Relaxed structures: P63/mmc Ti2GaN(0001) on R-3m KLuS2(0001)

7 cells of Ti2GaN(0001) on 4 of KLuS2(0001), with [41-50] along [1-210]; the film is strained by −0.8% and −0.8% in the plane and +0.6% along its normal. The learned potential PET-MAD placed the film on the substrate, for up to three pairs of terminations. DFT then relaxed up to 6 Å on each side of the interface, with the rest of the substrate held and the rest of the film rigid, and the same atoms of each slab alone.

The interface (14 Ga, 12 K, 12 Lu, 14 N, 24 S and 28 Ti atoms), relaxed in r2SCAN+rVV10:
104
Lattice="-7.8564 0 0 3.9282 -6.8038 0 0 0 50.4" pbc="T T F"
K -1.984 -3.415 7.363
K -3.948 -0.014 7.363
S 0.002 -4.534 9.233
S -1.962 -1.132 9.233
S -3.934 -4.538 9.252
S -5.898 -1.136 9.252
Lu -1.985 -5.68 10.714
Lu 1.976 -5.664 10.689
Lu -3.949 -2.278 10.714
Lu 0.012 -2.262 10.689
S 0.007 -6.799 12.165
S -1.957 -3.397 12.165
S 1.955 -3.407 12.169
S -0.009 -0.005 12.169
K -3.928 -4.536 14.296
K 0 -4.536 14.296
K -5.892 -1.134 14.296
K -1.964 -1.134 14.296
S -1.964 -5.67 16.471
S 1.964 -5.67 16.471
S -3.928 -2.268 16.471
S 0 -2.268 16.471
Lu -1.964 -3.402 17.922
Lu 1.964 -3.402 17.922
Lu -3.928 0 17.922
Lu 0 0 17.922
S -3.928 -4.536 19.373
S 0 -4.536 19.373
S -5.892 -1.134 19.373
S -1.964 -1.134 19.373
K -1.964 -5.67 21.548
K 1.964 -5.67 21.548
K -3.928 -2.268 21.548
K 0 -2.268 21.548
S -3.919 -6.8 23.702
S -5.883 -3.398 23.702
S -1.971 -3.408 23.703
S -3.935 -0.006 23.704
Lu -3.944 -4.546 25.189
Lu 0.015 -4.528 25.163
Lu -5.907 -1.144 25.188
Lu -1.948 -1.127 25.163
S -1.962 -5.668 26.589
S 1.962 -5.673 26.584
S -3.924 -2.269 26.589
S 0 -2.269 26.583
K -1.953 -3.398 28.599
K -3.934 -0.007 28.591
Ti -1.994 -6.196 32.127
Ti 0.798 -5.23 32.138
Ti -4.24 -4.257 32.121
Ti -6.49 -2.316 32.111
Ti -3.68 -1.34 32.148
Ti -0.886 -0.375 32.115
Ti -1.442 -3.285 32.167
N -7.051 -0.693 33.25
N -0.321 -6.524 33.273
N 2.49 -5.553 33.255
N -2.568 -4.588 33.272
N 0.252 -3.606 33.268
N -4.81 -2.639 33.259
N -2.001 -1.657 33.276
Ti -3.688 -5.881 34.415
Ti -0.879 -4.904 34.424
Ti 1.93 -3.932 34.416
Ti -3.127 -2.962 34.424
Ti -0.313 -1.985 34.417
Ti -5.374 -1.019 34.417
Ti -2.56 -0.04 34.422
Ga -2.002 -6.2 36.59
Ga 0.804 -5.228 36.59
Ga -4.247 -4.256 36.59
Ga -1.441 -3.284 36.59
Ga -6.491 -2.312 36.59
Ga -3.686 -1.34 36.59
Ga -0.88 -0.368 36.59
Ti -3.687 -5.877 38.728
Ti -0.881 -4.905 38.728
Ti 1.925 -3.933 38.728
Ti -3.125 -2.961 38.728
Ti -0.32 -1.989 38.728
Ti -5.37 -1.017 38.728
Ti -2.564 -0.045 38.728
N -0.32 -6.524 39.894
N 2.486 -5.552 39.894
N -2.565 -4.58 39.894
N 0.241 -3.608 39.894
N -4.809 -2.636 39.894
N -2.003 -1.664 39.894
N -7.054 -0.692 39.894
Ti -2.003 -6.198 41.055
Ti 0.803 -5.226 41.055
Ti -4.247 -4.254 41.055
Ti -1.441 -3.282 41.055
Ti -6.492 -2.31 41.055
Ti -3.686 -1.338 41.055
Ti -0.88 -0.366 41.055
Ga -3.683 -5.868 43.221
Ga -0.877 -4.896 43.221
Ga 1.929 -3.924 43.221
Ga -3.121 -2.952 43.221
Ga -0.315 -1.98 43.221
Ga -5.366 -1.008 43.221
Ga -2.56 -0.036 43.221

The strained slab of P63/mmc Ti2GaN(0001) alone (14 Ga, 14 N and 28 Ti atoms), relaxed in r2SCAN+rVV10:
56
Lattice="-7.8564 0 0 3.9282 -6.8038 0 0 0 25.6" pbc="T T F"
Ti -1.985 -6.203 7.252
Ti 0.821 -5.231 7.252
Ti -4.229 -4.259 7.252
Ti -1.423 -3.287 7.252
Ti -6.474 -2.315 7.252
Ti -3.668 -1.343 7.252
Ti -0.862 -0.371 7.252
N -0.302 -6.527 8.389
N 2.504 -5.554 8.389
N -2.546 -4.583 8.389
N 0.26 -3.61 8.389
N -4.791 -2.639 8.389
N -1.985 -1.666 8.389
N -7.036 -0.695 8.389
Ti -3.669 -5.878 9.545
Ti -0.863 -4.906 9.545
Ti 1.943 -3.934 9.545
Ti -3.108 -2.962 9.545
Ti -0.302 -1.99 9.545
Ti -5.353 -1.018 9.545
Ti -2.547 -0.046 9.545
Ga -1.985 -6.201 11.713
Ga 0.82 -5.229 11.713
Ga -4.23 -4.257 11.713
Ga -1.424 -3.285 11.713
Ga -6.475 -2.313 11.713
Ga -3.669 -1.341 11.713
Ga -0.863 -0.369 11.713
Ti -3.67 -5.878 13.852
Ti -0.864 -4.906 13.852
Ti 1.942 -3.934 13.852
Ti -3.109 -2.962 13.852
Ti -0.303 -1.99 13.852
Ti -5.353 -1.018 13.852
Ti -2.547 -0.046 13.852
N -0.303 -6.525 15.018
N 2.503 -5.553 15.018
N -2.548 -4.581 15.018
N 0.258 -3.609 15.018
N -4.793 -2.637 15.018
N -1.987 -1.665 15.018
N -7.037 -0.693 15.018
Ti -1.986 -6.199 16.178
Ti 0.82 -5.227 16.178
Ti -4.231 -4.255 16.178
Ti -1.425 -3.283 16.178
Ti -6.475 -2.312 16.178
Ti -3.669 -1.339 16.178
Ti -0.864 -0.367 16.178
Ga -3.666 -5.869 18.345
Ga -0.86 -4.897 18.345
Ga 1.946 -3.925 18.345
Ga -3.105 -2.953 18.345
Ga -0.299 -1.981 18.345
Ga -5.349 -1.009 18.345
Ga -2.543 -0.037 18.345

The interface (14 Ga, 12 K, 12 Lu, 14 N, 24 S and 28 Ti atoms), relaxed in r2SCAN+rVV10:
104
Lattice="-7.8564 0 0 3.9282 -6.8038 0 0 0 50.4" pbc="T T F"
K -1.984 -3.415 7.444
K -3.948 -0.014 7.444
S -3.934 -4.538 9.332
S 0.002 -4.534 9.314
S -5.898 -1.136 9.332
S -1.962 -1.132 9.314
Lu -1.985 -5.68 10.795
Lu 1.976 -5.664 10.771
Lu -3.949 -2.278 10.795
Lu 0.012 -2.262 10.771
S 0.007 -6.799 12.246
S -1.957 -3.397 12.246
S 1.955 -3.407 12.25
S -0.009 -0.005 12.25
K -3.928 -4.536 14.377
K 0 -4.536 14.377
K -5.892 -1.134 14.377
K -1.964 -1.134 14.377
S -1.964 -5.67 16.552
S 1.964 -5.67 16.552
S -3.928 -2.268 16.552
S 0 -2.268 16.552
Lu -1.964 -3.402 18.003
Lu 1.964 -3.402 18.003
Lu -3.928 0 18.003
Lu 0 0 18.003
S -3.928 -4.536 19.454
S 0 -4.536 19.454
S -5.892 -1.134 19.454
S -1.964 -1.134 19.454
K -1.964 -5.67 21.629
K 1.964 -5.67 21.629
K -3.928 -2.268 21.629
K 0 -2.268 21.629
S -3.918 -6.801 23.782
S -5.882 -3.398 23.782
S -1.969 -3.408 23.786
S -3.933 -0.006 23.785
Lu 0.018 -4.528 25.241
Lu -1.946 -1.126 25.242
Lu -3.944 -4.547 25.264
Lu -5.907 -1.145 25.264
S -1.963 -5.671 26.673
S 1.966 -5.671 26.67
S -3.925 -2.27 26.675
S 0.003 -2.268 26.671
K 0.004 -6.802 28.632
K -1.951 -3.407 28.638
Ga 1.654 -6.604 31.914
Ga -3.398 -5.557 31.891
Ga -0.658 -4.744 31.875
Ga -5.708 -3.699 31.897
Ga -3.02 -2.562 31.909
Ga -0.05 -1.76 31.921
Ga -5.214 -0.771 31.932
Ti -0.088 -6.282 34.079
Ti 2.717 -5.297 34.074
Ti -2.337 -4.312 34.07
Ti 0.466 -3.362 34.074
Ti -4.597 -2.381 34.102
Ti -1.773 -1.414 34.087
Ti -6.837 -0.43 34.084
N -1.776 -5.94 35.254
N 1.029 -4.977 35.257
N -4.021 -4.001 35.259
N -1.212 -3.032 35.26
N -6.277 -2.055 35.263
N -3.461 -1.089 35.265
N -0.656 -0.11 35.263
Ti 1.588 -6.593 36.415
Ti -3.459 -5.618 36.415
Ti -0.655 -4.651 36.411
Ti -5.706 -3.678 36.417
Ti -2.899 -2.708 36.416
Ti -0.093 -1.734 36.413
Ti -5.146 -0.759 36.42
Ga -0.093 -6.267 38.57
Ga 2.713 -5.296 38.57
Ga -2.337 -4.324 38.57
Ga 0.468 -3.352 38.57
Ga -4.582 -2.38 38.57
Ga -1.776 -1.408 38.57
Ga -6.827 -0.436 38.57
Ti 1.589 -6.595 40.711
Ti -3.461 -5.623 40.711
Ti -0.655 -4.651 40.711
Ti -5.706 -3.679 40.711
Ti -2.9 -2.708 40.711
Ti -0.094 -1.735 40.711
Ti -5.145 -0.764 40.711
N -1.777 -5.948 41.871
N 1.029 -4.976 41.871
N -4.022 -4.004 41.871
N -1.216 -3.032 41.871
N -6.267 -2.06 41.871
N -3.461 -1.088 41.871
N -0.655 -0.116 41.871
Ti -0.089 -6.276 43.026
Ti 2.717 -5.304 43.026
Ti -2.333 -4.332 43.026
Ti 0.473 -3.36 43.026
Ti -4.578 -2.388 43.026
Ti -1.772 -1.416 43.026
Ti -6.823 -0.444 43.026

The strained slab of P63/mmc Ti2GaN(0001) alone (14 Ga, 14 N and 28 Ti atoms), relaxed in r2SCAN+rVV10:
56
Lattice="-7.8564 0 0 3.9282 -6.8038 0 0 0 25.6" pbc="T T F"
Ga 1.595 -6.598 7.237
Ga -3.456 -5.626 7.237
Ga -0.65 -4.654 7.237
Ga -5.7 -3.682 7.237
Ga -2.894 -2.71 7.237
Ga -0.089 -1.738 7.237
Ga -5.139 -0.766 7.237
Ti -0.089 -6.277 9.398
Ti 2.717 -5.304 9.398
Ti -2.333 -4.332 9.398
Ti 0.473 -3.361 9.398
Ti -4.578 -2.389 9.398
Ti -1.772 -1.417 9.398
Ti -6.823 -0.445 9.398
N -1.772 -5.952 10.581
N 1.033 -4.98 10.581
N -4.017 -4.008 10.581
N -1.211 -3.036 10.581
N -6.262 -2.064 10.581
N -3.456 -1.092 10.581
N -0.65 -0.12 10.581
Ti 1.595 -6.6 11.734
Ti -3.456 -5.628 11.734
Ti -0.65 -4.656 11.734
Ti -5.701 -3.684 11.734
Ti -2.895 -2.712 11.734
Ti -0.089 -1.74 11.734
Ti -5.139 -0.768 11.734
Ga -0.089 -6.275 13.888
Ga 2.717 -5.303 13.888
Ga -2.333 -4.331 13.888
Ga 0.472 -3.359 13.888
Ga -4.578 -2.387 13.888
Ga -1.772 -1.415 13.888
Ga -6.823 -0.443 13.888
Ti 1.593 -6.603 16.029
Ti -3.457 -5.631 16.029
Ti -0.651 -4.659 16.029
Ti -5.702 -3.687 16.029
Ti -2.896 -2.715 16.029
Ti -0.09 -1.743 16.029
Ti -5.141 -0.771 16.029
N -1.773 -5.956 17.189
N 1.033 -4.984 17.189
N -4.018 -4.012 17.189
N -1.212 -3.04 17.189
N -6.263 -2.068 17.189
N -3.457 -1.096 17.189
N -0.651 -0.124 17.189
Ti -0.084 -6.284 18.344
Ti 2.721 -5.312 18.344
Ti -2.329 -4.34 18.344
Ti 0.477 -3.368 18.344
Ti -4.574 -2.396 18.344
Ti -1.768 -1.424 18.344
Ti -6.819 -0.452 18.344
